Relaxed surfaces of Co4Sb9As3 (R3)

Miller indices refer to the conventional cell with roughly a = 12.4 Å, c = 7.6 Å. A slab's termination, or an adsorbate's site, needn't be the most stable one. Unless it was free, the lattice is the bulk crystal's, which may come from another functional.

A (02-21) slab (9 As, 12 Co and 27 Sb atoms), relaxed in r2SCAN+rVV10 with the first 16 atoms held:
48
Lattice="8.8172 0 0 0.0267 8.8172 0 0 0 26.2011" pbc="T T F"
Sb 7.324 4.457 11.549
Sb 8.777 1.446 11.637
Sb 1.493 4.455 11.649
Sb 8.793 7.457 11.768
Co 2.224 2.159 12.398
Co 6.551 2.273 12.426
Co 6.536 6.6 12.54
Co 2.269 6.71 12.509
As 2.943 0.051 13.236
Sb 4.365 3.153 13.19
As 4.375 5.874 13.236
Sb 5.752 0.05 13.251
Sb 1.269 5.925 14.649
Sb 1.36 2.938 14.651
Sb 7.371 3.069 14.653
As 7.365 5.879 14.651
Sb 5.905 0.042 7.241
Sb 2.935 0.06 7.212
Sb 4.386 5.79 7.561
Sb 4.377 3.068 7.691
Co 6.601 6.625 8.145
Co 2.214 6.728 8.122
Co 6.653 2.235 8.207
Co 2.173 2.133 8.302
Sb 1.324 4.459 8.725
As 8.792 1.45 8.846
As 7.388 4.453 8.76
Sb 8.802 7.555 8.774
As 2.951 1.434 10.304
Sb 5.674 1.473 10.275
Sb 5.779 7.35 10.294
Sb 2.97 7.497 10.281
Sb 2.908 0.041 16.019
Sb 5.829 0.025 16.136
Sb 4.362 5.849 16.085
Sb 4.345 3.042 16.206
Co 6.642 6.543 16.774
Co 2.067 2.196 16.934
Co 6.66 2.3 16.946
Co 2.151 6.669 16.888
As 8.748 1.384 17.208
Sb 8.767 7.655 17.34
As 7.451 4.454 17.446
Sb 1.242 4.45 17.724
As 2.924 1.406 18.991
Sb 5.613 1.356 19.039
Sb 3.096 7.515 19.055
Sb 6.047 7.222 19.171

A (02-21) slab (9 As, 12 Co and 27 Sb atoms), relaxed in r2SCAN+rVV10 with the first 16 atoms held:
48
Lattice="8.8172 0 0 0.0267 8.8172 0 0 0 26.1076" pbc="T T F"
Sb 5.677 1.503 11.549
As 2.956 1.457 11.551
Sb 5.795 7.333 11.55
Sb 2.989 7.464 11.552
Sb 8.777 1.446 12.945
Sb 7.324 4.457 12.857
Sb 1.493 4.455 12.957
Sb 8.793 7.457 13.077
Co 2.224 2.159 13.707
Co 6.551 2.273 13.735
Co 6.536 6.6 13.848
Co 2.269 6.71 13.817
As 2.943 0.051 14.544
Sb 4.365 3.153 14.498
As 4.375 5.874 14.544
Sb 5.752 0.05 14.559
Sb 1.725 2.797 7.032
Sb 1.174 5.753 7.145
Sb 7.628 3.186 7.248
As 7.302 5.881 7.173
Sb 5.902 0.03 8.248
Sb 3.033 0.018 8.603
Sb 4.374 3.063 8.928
Sb 4.365 5.747 8.952
Co 2.126 6.65 9.279
Co 6.628 6.552 9.316
Co 6.698 2.28 9.379
Co 2.111 2.144 9.478
As 8.764 1.443 10.119
Sb 1.317 4.412 10.095
As 7.38 4.446 10.091
Sb 8.766 7.547 10.071
Sb 1.355 2.962 15.886
Sb 7.373 3.111 15.893
Sb 1.274 5.909 15.926
As 7.374 5.868 15.89
Sb 2.927 0.044 17.352
Sb 4.381 5.861 17.369
Sb 5.85 0.054 17.486
Sb 4.362 3.033 17.523
Co 6.718 6.504 17.96
Co 2.016 2.252 18.085
Co 6.746 2.368 18.1
Co 2.11 6.627 18.059
As 8.769 1.418 18.506
Sb 8.785 7.627 18.616
As 7.381 4.47 18.76
Sb 1.305 4.464 18.916

A (10-11) slab (6 As, 8 Co and 18 Sb atoms), relaxed in r2SCAN+rVV10 with the first 11 atoms held:
32
Lattice="7.6436 0 0 -2.5582 7.2028 0 0 0 25.7655" pbc="T T F"
Co -1.305 3.699 11.295
Co 1.201 7.153 11.395
Sb 3.467 6.517 12.206
Sb 0.047 1.794 12.278
As -0.027 5.375 12.4
As 3.437 1.192 13.399
Sb 4.981 3.433 13.365
Sb 1.568 4.236 14.289
Co 1.365 1.759 14.43
Co 3.778 5.351 14.369
Sb -1.648 6.511 14.394
Sb -0.134 7.064 7.156
As -1.736 4.904 7.338
Sb 6.654 0.646 8.086
Co 1.197 1.724 8.26
Sb 3.147 3.134 8.331
Co 3.96 5.42 8.422
Sb -0.081 3.682 9.112
Sb 1.644 5.945 9.218
Sb 4.905 1.898 10.193
Sb 1.603 0.502 10.296
As 5.117 5.453 10.341
Sb 5.066 0.05 15.318
Sb 6.776 2.262 15.397
As 2.452 1.914 16.543
Sb 4.052 4.228 16.622
Sb -0.096 5.412 16.618
Co 3.845 0.177 17.402
Co 6.303 3.38 17.472
As 5.086 1.763 18.204
Sb 0.905 2.98 18.528
Sb 2.453 5.502 18.66

A (11-20) slab (6 As, 8 Co and 18 Sb atoms), relaxed in r2SCAN+rVV10 with the first 11 atoms held:
32
Lattice="7.6127 0 0 -2.5376 7.2101 0 0 0 25.8897" pbc="T T F"
Co 3.865 0.032 11.243
Co 6.306 3.605 11.343
Sb 1.685 0.673 12.339
Sb 4.982 5.482 12.269
Sb 4.982 1.864 12.506
Sb 1.685 5.934 13.384
Sb -0.005 3.692 13.478
Sb 6.76 0.603 14.55
Co 1.327 1.873 14.543
As 3.443 2.96 14.465
Co 3.865 5.305 14.487
Sb -0.741 2.311 7.16
Sb 5.07 0.035 7.281
Co 1.339 1.606 8.415
Sb 1.965 4.002 8.432
As -1.718 6.608 8.383
Co 3.895 5.547 8.5
As 3.498 1.198 9.214
Sb 5.058 3.44 9.18
Sb 0.077 5.349 10.124
Sb -0.049 1.712 10.373
As 3.418 6.682 10.384
As -1.639 4.847 15.401
Sb -0.112 7.073 15.458
Sb 5.04 1.825 16.535
As 0.977 3.006 16.602
Sb 2.633 5.29 16.695
Co -1.186 3.709 17.308
Co 3.667 0.004 17.513
Sb -0.033 5.408 18.501
Sb 2.506 1.948 18.586
Sb 4.383 4.267 18.721

A (12-32) slab (12 As, 16 Co and 36 Sb atoms), relaxed in r2SCAN+rVV10 with the first 22 atoms held:
64
Lattice="8.8172 0 0 4.3818 13.9539 0 0 0 25.644" pbc="T T F"
Sb 8.766 2.37 10.965
Sb 2.889 6.793 10.953
Sb 5.875 6.888 10.986
Sb 8.75 11.506 11.048
Co 2.242 2.833 11.909
Co 6.509 2.828 12.023
Sb 8.747 7.934 12.711
As 4.349 3.256 12.933
Sb 5.726 12.59 12.887
As 11.733 12.577 12.881
Sb 10.059 4.612 13.335
Co 10.933 6.929 13.302
Sb 2.936 9.293 13.257
As 7.338 4.599 13.38
Co 6.606 6.866 13.401
Sb 5.742 9.249 13.381
Sb 7.297 1.205 13.738
Sb 1.466 1.3 13.772
Sb 4.342 5.917 13.834
Sb 8.739 10.735 13.75
Co 11.033 11.199 14.694
Co 6.482 11.194 14.809
Sb 4.378 5.197 7.202
Sb 10.263 9.718 7.152
As 7.617 9.869 7.639
Co 6.513 4.139 7.839
Sb 5.7 1.778 7.871
Sb 7.427 6.402 7.908
As 3 1.925 7.971
Co 2.314 4.112 8.015
Sb 10.17 6.402 7.99
Sb 4.376 7.98 8.069
Sb 7.314 12.461 8.117
Sb 10.28 12.458 8.207
Sb 8.793 3.488 8.345
Co 6.668 8.415 9.131
Co 10.947 8.419 9.233
Sb 4.319 13.566 9.72
Sb 5.717 4.185 10.13
As 8.799 8.896 10.133
As 2.989 4.186 10.167
Sb 2.957 0.911 10.498
Sb 5.646 10.205 10.544
Co 6.516 12.519 10.498
Sb 5.791 0.846 10.642
As 11.756 10.192 10.58
Co 11.016 12.431 10.636
As 4.32 11.725 15.511
Sb 4.355 2.403 15.649
As 7.391 7.143 15.587
Sb 10.143 7.177 15.661
As 7.375 13.09 15.801
Sb 9.958 13.09 15.886
Co 6.585 1.325 16.031
Sb 7.346 3.682 16.012
Co 2.16 1.219 16.053
Sb 1.357 3.595 16.149
Sb 8.755 0.254 16.617
Sb 4.349 5.221 16.647
Sb 7.332 9.677 16.671
Sb 10.286 9.885 16.766
Co 6.786 5.714 17.216
Co 1.955 5.594 17.38
As 8.745 5.707 18.15
